Relaxed structures: Pm-3n W(111) on Cmcm FeAl6(001)

2 cells of W(111) on 4 of FeAl6(001), with [10-1] along [100]; the film is strained by +3.6% and +3.4% in the plane and −3.0% along its normal. The learned potential PET-MAD placed the film on the substrate, for up to three pairs of terminations. DFT then relaxed up to 6 Å on each side of the interface, with the rest of the substrate held and the rest of the film rigid, and the same atoms of each slab alone.

The interface (Al72Fe12W64), relaxed in r2SCAN+rVV10:
148
Lattice="5.5664 4.8275 0 -8.3734 9.655 0 0 0 38.4" pbc="T T F"
Al -0.574 3.994 7.696
Al 4.303 3.994 7.696
Al -4.761 8.821 7.696
Al 0.116 8.821 7.696
Al -3.199 5.248 7.799
Al 1.678 5.248 7.799
Al -7.386 10.076 7.799
Al -2.509 10.076 7.799
Al -0.924 6.539 8.418
Al 3.952 6.539 8.418
Al -5.111 11.366 8.418
Al -0.234 11.366 8.418
Al 0.786 2.494 9.723
Al -3.401 7.321 9.723
Al 1.476 7.321 9.723
Al -2.711 12.149 9.723
Fe 0.436 4.984 9.941
Fe 5.313 4.984 9.941
Fe -3.75 9.811 9.941
Fe 1.126 9.811 9.941
Al -2.041 4.25 10.057
Al 2.835 4.25 10.057
Al -6.228 9.077 10.057
Al -1.351 9.077 10.057
Al -0.884 6.528 11.128
Al 3.993 6.528 11.128
Al -5.071 11.355 11.128
Al -0.194 11.355 11.128
Al 0.875 0.909 12.069
Al -0.266 3.935 12.061
Al -3.312 5.737 12.069
Al 1.565 5.737 12.069
Al -4.453 8.762 12.061
Al 0.424 8.762 12.061
Al -2.622 10.564 12.069
Al -3.763 13.59 12.061
Al -2.71 3.125 12.918
Al 2.167 3.125 12.918
Al -6.897 7.952 12.918
Al -2.02 7.952 12.918
Al -0.207 2.285 14.232
Fe -4.027 4.643 14.232
Fe 0.85 4.643 14.232
Al -1.543 5.356 14.232
Al 3.334 5.356 14.232
Al -4.394 7.113 14.232
Al 0.483 7.113 14.232
Fe -8.213 9.471 14.232
Fe -3.337 9.471 14.232
Al -5.73 10.183 14.232
Al -0.853 10.183 14.232
Al -3.704 11.94 14.232
Al -6.75 7.794 15.582
Al 2.208 3.035 15.672
Al -2.067 8.019 15.653
Al 2.693 7.97 15.651
Al -0.441 4.084 16.335
Al -3.166 5.639 16.326
Al 1.625 5.622 16.339
Al -7.269 10.327 16.343
Al -4.56 8.949 16.405
Al -2.649 10.632 16.421
Al -3.635 13.361 16.445
Al 0.255 9.053 16.555
Al 4.189 6.309 16.808
Al -0.746 6.591 17.351
Al 0.55 2.554 18.192
Al -3.357 7.294 18.241
Fe -0.146 0.217 18.42
Al 3.056 4.434 18.37
Al -0.891 10.983 18.39
Fe 0.617 4.945 18.497
Fe -4.056 5.046 18.456
Al 1.71 7.393 18.474
Fe -3.493 9.722 18.466
Al -5.809 10.141 18.503
Al -1.828 4.494 19.017
Al -3.62 11.982 19.01
Al -1.367 1.661 19.959
Al -7.211 8.685 20.027
Al -0.37 6.637 20.084
Al 2.069 2.754 20.175
Al -2.434 8.648 20.16
Al 0.212 9.693 20.254
W -4.915 7.548 20.36
W 1.88 5.376 20.545
W 2 8.05 21.146
W -4.926 10.372 21.102
W -0.405 3.797 21.209
W 4.371 3.915 21.161
W -2.673 6.119 21.189
W -1.962 10.992 21.17
W 0.62 1.155 21.805
W -0.826 8.332 22.112
W 3.351 6.422 22.619
W -6.681 8.176 22.575
W -3.692 8.753 22.597
W 2.332 3.453 22.664
W -4.691 5.833 22.657
W 0.266 5.779 22.656
W -3.621 11.645 23.228
W -2.201 4.387 23.279
W 0.222 2.929 23.988
W 4.817 4.816 23.961
W -2.239 7.172 24.044
W 0.953 7.829 24.034
W -1.244 10.221 24.017
W -6.064 10.258 23.959
W 1.986 5.187 24.719
W -5.033 7.618 24.712
W -1.865 2.599 25.407
W -3.949 4.999 25.427
W -0.828 5.578 25.416
W -3.302 9.841 25.404
W -5.332 12.227 25.402
W -2.239 12.83 25.382
W 0.569 1.174 26.101
W -0.835 8.416 26.101
W 0.57 4.001 26.817
W 3.686 4.592 26.819
W -3.284 7.006 26.819
W 1.611 6.996 26.817
W -5.359 9.41 26.817
W -0.834 11.242 26.817
W -2.223 4.394 27.57
W -3.626 11.635 27.57
W -1.109 1.79 28.224
W 1.939 2.319 28.223
W -0.526 6.649 28.222
W -2.512 9.031 28.224
W -7.496 9.063 28.222
W 0.535 9.56 28.223
W 1.957 5.197 28.851
W -5.013 7.611 28.851
W -0.482 3.883 29.634
W -2.654 6.153 29.631
W 2.035 7.965 29.632
W -4.935 10.378 29.632
W -1.885 11.124 29.634
W -4.057 13.394 29.631
W 0.557 1.168 30.364
W -0.847 8.409 30.364
W 1.962 3.419 30.739
W -5.008 5.832 30.739
W 0.427 6.075 30.745
W 3.474 6.084 30.749
W -6.542 8.488 30.745
W -3.496 8.498 30.749

The strained slab of Pm-3n W(111) alone (W64), relaxed in r2SCAN+rVV10:
64
Lattice="5.5664 4.8275 0 -8.3734 9.655 0 0 0 23.04" pbc="T T F"
W 1.974 5.182 6.516
W -4.979 7.583 6.514
W -0.535 3.602 7.22
W -2.35 6.171 7.187
W 1.866 8.207 7.221
W -5.141 10.604 7.248
W -1.899 10.797 7.245
W -3.748 13.439 7.204
W 0.539 1.164 7.715
W -0.837 8.351 7.717
W 2.364 3.426 8.31
W 0.267 5.739 8.312
W -4.594 5.832 8.316
W 3.282 6.405 8.314
W -6.708 8.145 8.295
W -3.681 8.807 8.307
W -2.197 4.38 9.096
W -3.603 11.624 9.061
W 0.261 2.958 9.792
W 4.759 4.82 9.798
W -2.2 7.228 9.794
W 0.904 7.795 9.801
W -6.069 10.207 9.782
W -1.139 10.207 9.788
W 1.973 5.189 10.48
W -5 7.603 10.479
W -1.864 2.576 11.191
W -3.941 5.001 11.191
W -0.81 5.586 11.195
W -3.274 9.827 11.188
W -5.344 12.241 11.188
W -2.215 12.822 11.188
W 0.583 1.17 11.882
W -0.82 8.411 11.882
W 0.584 3.997 12.598
W 3.7 4.588 12.6
W -3.27 7.001 12.6
W 1.625 6.991 12.598
W -5.344 9.405 12.598
W -0.82 11.238 12.598
W -2.209 4.389 13.351
W -3.612 11.63 13.351
W -1.095 1.785 14.005
W 1.953 2.314 14.004
W -0.512 6.645 14.003
W -2.498 9.027 14.005
W -7.482 9.059 14.003
W 0.55 9.556 14.004
W 1.971 5.193 14.632
W -4.998 7.606 14.632
W -0.467 3.879 15.414
W -2.639 6.148 15.411
W 2.049 7.96 15.413
W -4.921 10.374 15.413
W -1.871 11.12 15.414
W -4.043 13.39 15.411
W 0.571 1.163 16.144
W -0.833 8.405 16.144
W 1.976 3.414 16.519
W -4.994 5.828 16.519
W 0.442 6.07 16.526
W 3.488 6.08 16.529
W -6.528 8.484 16.526
W -3.481 8.493 16.529

The interface (Al72Fe12W64), relaxed in r2SCAN+rVV10:
148
Lattice="5.5664 4.8275 0 -8.3734 9.655 0 0 0 35.84" pbc="T T F"
Al 0.75 2.541 6.565
Al -1.936 4.451 6.564
Al 2.941 4.451 6.564
Al -3.436 7.369 6.565
Al 1.44 7.369 6.565
Al -6.122 9.278 6.564
Al -1.246 9.278 6.564
Al -2.747 12.196 6.565
Fe -0.136 0.156 6.819
Fe -4.322 4.984 6.819
Fe 0.554 4.984 6.819
Fe -3.632 9.811 6.819
Al -1.549 1.79 7.674
Al -5.736 6.618 7.674
Al -0.859 6.618 7.674
Al -5.046 11.445 7.674
Al 0.926 0.887 8.809
Al -0.321 4.034 8.81
Al 4.556 4.034 8.81
Al -3.261 5.714 8.809
Al 1.616 5.714 8.809
Al -4.507 8.862 8.81
Al 0.369 8.862 8.81
Al -2.571 10.542 8.809
Al -2.72 3.136 9.584
Al 2.156 3.136 9.584
Al -6.907 7.963 9.584
Al -2.031 7.963 9.584
Al -0.215 2.293 10.945
Al -1.554 5.366 10.945
Al 3.323 5.366 10.945
Al -4.402 7.121 10.945
Al 0.474 7.121 10.945
Al -5.74 10.194 10.945
Al -0.864 10.194 10.945
Al -3.712 11.948 10.945
Fe -4.029 4.644 10.979
Fe 0.848 4.644 10.979
Fe -8.215 9.472 10.979
Fe -3.339 9.472 10.979
Al -2.71 3.125 12.249
Al 2.167 3.125 12.249
Al -6.897 7.952 12.249
Al -2.02 7.952 12.249
Al 0.424 8.849 13.037
Al 0.887 0.886 13.142
Al -0.276 3.928 13.139
Al 1.745 5.629 13.121
Al -3.271 5.742 13.132
Al -2.621 10.537 13.104
Al 4.5 4.04 13.219
Al -4.483 8.759 13.158
Al -0.745 6.467 13.768
Al -5.043 11.365 14.058
Al -0.291 11.404 14.135
Al -1.546 1.806 14.265
Al -1.324 9.002 14.932
Fe 0.569 5.077 15.161
Al 1.5 7.427 15.179
Fe 1.11 9.88 15.164
Al 0.941 2.551 15.306
Al -6.219 9.154 15.263
Fe -3.736 9.74 15.289
Al -2.753 12.213 15.348
Al -2.046 4.355 15.448
Fe 5.368 5.047 15.393
Al -3.559 7.269 15.471
Al 2.915 4.416 15.696
Al -0.873 6.59 16.352
Al -4.962 11.453 16.723
Al -0.639 11.246 16.849
Al -1.308 1.765 17.039
Al -2.437 9.002 17.248
Al 0.128 4.202 17.261
Al 0.539 8.874 17.258
Al -7.189 10.413 17.52
Al 1.564 6.43 17.747
Al -4.989 8.893 17.658
Al -3.562 13.651 17.735
Al 2.388 3.691 18.605
Al -2.05 3.991 18.615
Al -4.219 6.212 18.625
Al -3.212 11.156 18.657
Al -1.216 7.242 18.777
W 0.161 2.468 19.188
W -1.022 9.891 19.18
W -6.752 7.92 19.608
W 3.368 5.927 19.738
W -5.608 10.803 19.743
W 0.223 5.343 19.843
W -3.486 8.413 19.831
W 1.307 8.384 19.857
W -3.888 13.06 20.464
W -2.504 5.777 20.599
W 0.635 0.767 21.169
W -1.481 3.136 21.242
W 1.617 3.726 21.223
W -5.357 6.271 21.201
W -2.801 10.436 21.235
W -0.768 8.053 21.291
W -5.3 9.046 21.834
W 1.654 6.567 21.89
W -3.912 4.611 22.603
W 4.085 5.15 22.575
W -0.789 5.202 22.618
W -2.902 7.598 22.616
W -5.28 11.816 22.58
W -2.175 12.489 22.581
W 0.266 2.557 23.298
W -1.133 9.842 23.319
W -2.541 2.959 23.992
W 1.998 4.798 23.996
W -4.981 7.243 24.003
W -0.074 7.205 24.017
W -7.034 9.631 23.996
W -3.926 10.216 23.998
W -2.53 5.802 24.697
W -3.933 13.043 24.697
W -1.125 1.387 25.413
W 1.991 1.978 25.415
W -0.084 4.382 25.413
W -2.529 8.628 25.413
W 0.587 9.219 25.415
W -1.487 11.623 25.413
W 1.649 6.607 26.166
W -5.321 9.021 26.166
W -2.221 4.035 26.818
W 2.763 4.003 26.82
W -4.207 6.417 26.82
W -1.16 6.946 26.819
W -3.624 11.277 26.818
W -2.563 14.187 26.819
W 0.262 2.583 27.447
W -1.141 9.824 27.447
W 0.34 5.351 28.228
W 3.39 6.096 28.23
W -6.63 7.764 28.228
W 1.218 8.366 28.227
W -3.58 8.51 28.23
W -5.752 10.78 28.227
W -2.542 5.795 28.96
W -3.945 13.036 28.96
W 0.267 0.804 29.335
W -1.268 3.46 29.341
W 1.779 3.47 29.345
W -1.136 8.046 29.335
W -2.671 10.702 29.341
W 0.376 10.711 29.345

The interface (Al72Fe12W64), relaxed in r2SCAN+rVV10:
148
Lattice="5.5664 4.8275 0 -8.3734 9.655 0 0 0 38.4" pbc="T T F"
Al -0.574 3.994 7.529
Al 4.303 3.994 7.529
Al -4.761 8.821 7.529
Al 0.116 8.821 7.529
Al -3.199 5.248 7.631
Al 1.678 5.248 7.631
Al -7.386 10.076 7.631
Al -2.509 10.076 7.631
Al -0.924 6.539 8.25
Al 3.952 6.539 8.25
Al -5.111 11.366 8.25
Al -0.234 11.366 8.25
Al 0.786 2.494 9.556
Al -3.401 7.321 9.556
Al 1.476 7.321 9.556
Al -2.711 12.149 9.556
Fe 0.436 4.984 9.773
Fe 5.313 4.984 9.773
Fe -3.75 9.811 9.773
Fe 1.126 9.811 9.773
Al -2.041 4.25 9.889
Al 2.835 4.25 9.889
Al -6.228 9.077 9.889
Al -1.351 9.077 9.889
Al -0.884 6.528 10.96
Al 3.993 6.528 10.96
Al -5.071 11.355 10.96
Al -0.194 11.355 10.96
Al 0.875 0.909 11.902
Al -0.266 3.935 11.894
Al -3.312 5.737 11.902
Al 1.565 5.737 11.902
Al -4.453 8.762 11.894
Al 0.424 8.762 11.894
Al -2.622 10.564 11.902
Al -3.763 13.59 11.894
Al -2.71 3.125 12.751
Al 2.167 3.125 12.751
Al -6.897 7.952 12.751
Al -2.02 7.952 12.751
Al -0.207 2.285 14.064
Fe -4.027 4.643 14.064
Fe 0.85 4.643 14.064
Al -1.543 5.356 14.064
Al 3.334 5.356 14.064
Al -4.394 7.113 14.064
Al 0.483 7.113 14.064
Fe -8.213 9.471 14.064
Fe -3.337 9.471 14.064
Al -5.73 10.183 14.064
Al -0.853 10.183 14.064
Al -3.704 11.94 14.064
Al 2.079 3.183 15.427
Al -1.875 7.799 15.38
Al 2.767 7.899 15.508
Al -1.339 12.744 15.481
Al 0.826 0.953 16.074
Al -0.473 4.139 16.234
Al 4.482 4.106 16.186
Al 1.661 5.615 16.242
Al -4.277 8.576 16.204
Al -3.198 5.658 16.387
Al -2.241 10.251 16.362
Al 0.376 8.813 16.472
Al -4.688 11.195 16.475
Al -1.444 1.987 17.536
Al -0.836 6.707 17.68
Al -0.296 11.48 17.651
Al -6.067 9.468 17.756
Fe 1.751 7.149 17.949
Al 1.203 2.882 17.971
Fe -0.032 0.106 18.166
Fe -3.76 9.912 18.277
Al -2.894 12.175 18.299
Al 3.078 4.688 18.542
Al -3.45 7.409 18.52
Fe 1.12 9.922 18.558
Al -2.428 4.058 19.113
Al -1.563 9.409 19.221
Al 0.552 5.392 19.372
Al -5.046 11.326 19.636
Al 0.046 1.709 19.825
Al -6.726 8.447 19.831
Al 0.54 7.948 19.904
W -1.907 6.43 20.441
W -5.252 6.229 20.539
W 2.973 6.555 20.576
W -3.633 13.705 20.65
W 1.801 3.573 20.68
W -3.973 8.921 20.656
W -2.48 11.219 21.154
W -0.9 3.898 21.285
W -3.764 4.447 21.874
W -1.285 8.539 21.927
W 0.825 6.219 22.022
W 0.041 1.215 22.247
W -6.111 8.568 22.24
W -5.213 11.58 22.186
W 3.165 4.76 22.749
W -3.682 7.143 22.658
W -2.366 2.815 23.365
W 0.716 3.379 23.448
W -1.318 5.74 23.373
W -3.671 9.972 23.421
W -0.652 10.587 23.366
W -2.745 12.922 23.442
W 0.439 8.006 24.054
W -6.546 10.36 24.178
W -3.405 5.367 24.779
W 1.464 5.376 24.812
W 4.541 5.962 24.827
W -5.455 7.728 24.817
W -2.334 8.34 24.791
W -4.816 12.608 24.838
W -0.985 3.961 25.526
W -2.357 11.175 25.519
W 1.473 2.516 26.226
W -0.955 6.778 26.225
W 2.138 7.376 26.227
W -7.924 9.192 26.225
W -4.832 9.79 26.227
W 0.07 9.757 26.226
W 3.208 4.754 26.929
W -3.762 7.168 26.929
W -0.645 2.175 27.636
W -2.661 4.554 27.637
W 0.4 5.112 27.637
W -2.049 9.417 27.636
W -4.064 11.795 27.637
W -1.004 12.353 27.637
W 0.42 7.972 28.326
W -6.55 10.386 28.326
W 1.892 3.537 29.082
W -5.078 5.951 29.082
W 2.812 6.502 29.085
W -2.051 6.634 29.081
W -4.158 8.916 29.085
W -3.454 13.875 29.081
W -0.975 3.945 29.727
W -2.378 11.186 29.727
W 0.194 1.496 30.229
W 0.564 6.169 30.225
W -6.406 8.583 30.225
W -1.209 8.738 30.229
W 1.898 9 30.228
W -5.072 11.414 30.228
W 3.21 4.75 30.889
W -3.76 7.164 30.889

The strained slab of Pm-3n W(111) alone (W64), relaxed in r2SCAN+rVV10:
64
Lattice="5.5664 4.8275 0 -8.3734 9.655 0 0 0 24" pbc="T T F"
W 1.637 3.878 7.039
W -2.236 6.247 7.044
W 3.223 6.506 7.032
W -3.751 8.941 7.038
W -3.663 13.491 7.03
W -5.323 6.304 7.054
W -0.99 3.929 7.544
W -2.402 11.191 7.544
W 0.042 1.202 8.173
W 0.857 6.186 8.164
W -1.365 8.446 8.176
W -6.111 8.609 8.169
W 1.7 9.242 8.177
W -5.273 11.659 8.173
W -3.778 7.157 8.948
W 3.192 4.741 8.951
W -2.387 2.784 9.61
W 0.697 3.307 9.592
W -1.29 5.717 9.608
W -3.791 10.027 9.611
W -0.706 10.553 9.587
W -2.692 12.959 9.612
W 0.396 7.962 10.244
W -6.572 10.374 10.248
W -3.423 5.341 11.001
W 1.436 5.34 11.013
W 4.584 5.954 11.004
W -5.531 7.754 11.013
W -2.386 8.368 11.002
W -4.826 12.582 11.003
W -0.991 3.935 11.717
W -2.394 11.177 11.717
W 1.45 2.505 12.408
W -0.978 6.767 12.407
W 2.115 7.365 12.408
W -7.948 9.18 12.407
W 0.046 9.746 12.408
W -4.855 9.779 12.408
W 3.184 4.743 13.111
W -3.785 7.156 13.111
W -0.669 2.164 13.818
W -2.685 4.543 13.819
W 0.376 5.1 13.819
W -2.072 9.405 13.818
W -4.088 11.784 13.819
W -1.028 12.342 13.819
W 0.396 7.961 14.508
W -6.574 10.375 14.508
W 1.868 3.526 15.264
W -5.102 5.94 15.264
W 2.788 6.491 15.267
W -2.074 6.623 15.263
W -4.182 8.904 15.267
W -3.478 13.864 15.263
W -0.998 3.933 15.909
W -2.402 11.175 15.909
W 0.17 1.485 16.41
W 0.54 6.158 16.407
W -6.43 8.572 16.407
W -1.233 8.726 16.41
W 1.874 8.989 16.41
W -5.096 11.403 16.41
W 3.187 4.739 17.071
W -3.783 7.152 17.071
